Relaxed surfaces of ScI3 (R-3)

Miller indices refer to the conventional cell with roughly a = 7.2 Å, c = 20.4 Å. A slab's termination, or an adsorbate's site, needn't be the most stable one. Unless it was free, the lattice is the bulk crystal's, which may come from another functional.

A (0001) slab (12 I and 4 Sc atoms), relaxed in r2SCAN+rVV10:
16
Lattice="7.1734 0 0 -3.5867 6.2124 0 0 0 25.0405" pbc="T T F"
I -1.108 2.075 7.45
I 2.343 4.215 7.45
I -1.235 6.134 7.45
Sc 0 0 9.114
Sc 0 4.142 9.125
I 1.108 2.066 10.79
I -2.351 4.22 10.79
I 1.243 6.139 10.79
I 2.479 0.005 14.251
I 5.93 2.144 14.251
I 2.351 4.063 14.251
Sc 3.587 2.071 15.926
Sc 0 4.142 15.915
I 1.235 2.149 17.59
I -2.343 4.068 17.59
I 1.108 6.208 17.59

A (10-17) slab (24 I and 8 Sc atoms), relaxed in r2SCAN+rVV10:
32
Lattice="7.1734 0 0 -3.5867 16.0116 0 0 0 28.4742" pbc="T T F"
I 1.402 6.046 8.407
I 4.924 7.561 9.002
I 1.097 9.777 10.026
I 2.843 2.679 10.139
Sc 3.554 5.265 10.156
Sc 0.035 7.184 10.68
I -2.347 11.781 10.941
I 6.05 4.66 11.423
I 1.245 13.501 11.753
I 2.354 6.489 12.333
Sc -0.005 10.993 12.415
I -2.499 15.467 12.724
I -1.133 8.391 13.015
Sc 3.585 12.868 13.319
I 4.83 1.371 13.699
I 2.329 10.354 13.972
I 1.258 3.075 14.502
I -1.243 12.058 14.775
Sc 0.002 0.561 15.155
I 4.719 5.037 15.459
I 2.499 13.973 15.75
Sc 3.591 2.436 16.059
I 1.233 6.94 16.141
I -1.245 15.94 16.721
I 4.71 8.768 17.051
I 5.934 1.648 17.534
Sc 3.551 6.245 17.794
Sc 0.033 8.164 18.319
I 0.744 10.75 18.335
I 2.49 3.652 18.448
I 5.836 5.868 19.472
I 2.184 7.383 20.067

A (01-15) slab (24 I and 8 Sc atoms), relaxed in r2SCAN+rVV10:
32
Lattice="7.1734 0 0 3.5867 12.3876 0 0 0 28.9742" pbc="T T F"
I 5.808 6.116 7.486
I 2.284 4.694 8.324
I 4.369 9.695 8.698
Sc 3.658 7.142 9.099
I 6.089 2.684 9.625
Sc 7.167 5.339 9.909
I 8.336 7.943 10.25
I 2.342 0.83 10.816
I 4.852 6.281 11.448
I 9.508 11.649 11.866
Sc 7.18 1.831 12.157
I 8.303 4.488 12.412
I 6.051 9.868 13.117
Sc 3.592 0.117 13.319
I 4.832 2.709 13.589
I 2.344 8.072 14.312
I 1.243 1.125 14.662
I 5.928 6.489 15.385
Sc 7.168 9.081 15.655
I 8.296 11.718 15.858
I 2.457 4.709 16.563
Sc 3.58 7.367 16.817
I 4.839 9.936 17.108
I 5.908 2.917 17.526
I 8.418 8.368 18.158
I 2.424 1.255 18.724
Sc 3.593 3.859 19.065
I 4.671 6.514 19.349
Sc 7.103 2.056 19.875
I 9.978 11.89 20.276
I 8.476 4.504 20.65
I 4.952 3.081 21.489

A (11-29) slab (36 I and 12 Sc atoms), relaxed in r2SCAN+rVV10:
48
Lattice="12.4247 0 0 -2.0708 12.7291 0 0 0 28.6245" pbc="T T F"
I 8.297 4.988 7.705
I 6.031 2.166 9.236
I 10.554 2.179 9.237
I 5.552 7.507 9.295
I 10.996 7.53 9.348
I 2.079 1.839 9.395
Sc 6.305 4.989 9.787
Sc 10.266 4.999 9.81
I 2.194 11.65 11.192
I 10.238 11.651 11.196
I 6.214 11.468 11.302
Sc 0.011 1.785 11.392
Sc 4.148 1.786 11.395
I -0.024 4.66 11.681
I 4.175 4.661 11.667
I 8.276 4.934 11.796
I 4.033 8.603 13.21
I 8.389 8.624 13.209
I -0.001 8.53 13.308
Sc 4.151 11.472 13.311
Sc 8.277 11.484 13.312
I 6.168 1.634 13.429
I 10.39 1.642 13.409
I 2.077 1.685 13.396
I 2.115 5.633 15.195
I 6.206 5.581 15.228
I 10.318 5.624 15.216
Sc 2.061 8.524 15.314
Sc 10.361 8.512 15.312
I 6.213 11.466 15.316
I 2.179 11.393 15.414
I 10.248 11.372 15.416
I 0.007 2.333 16.828
I 8.307 2.607 16.943
I 4.108 2.606 16.958
Sc 4.135 5.48 17.229
Sc 8.272 5.481 17.232
I -0.001 8.528 17.322
I 4.019 8.345 17.432
I 8.399 8.344 17.429
Sc 1.978 2.278 18.837
Sc 10.442 2.267 18.814
I 6.204 5.428 19.23
I 0.66 12.489 19.329
I 7.641 12.466 19.277
I 2.252 5.1 19.388
I 10.154 5.087 19.388
I -0.014 2.278 20.919
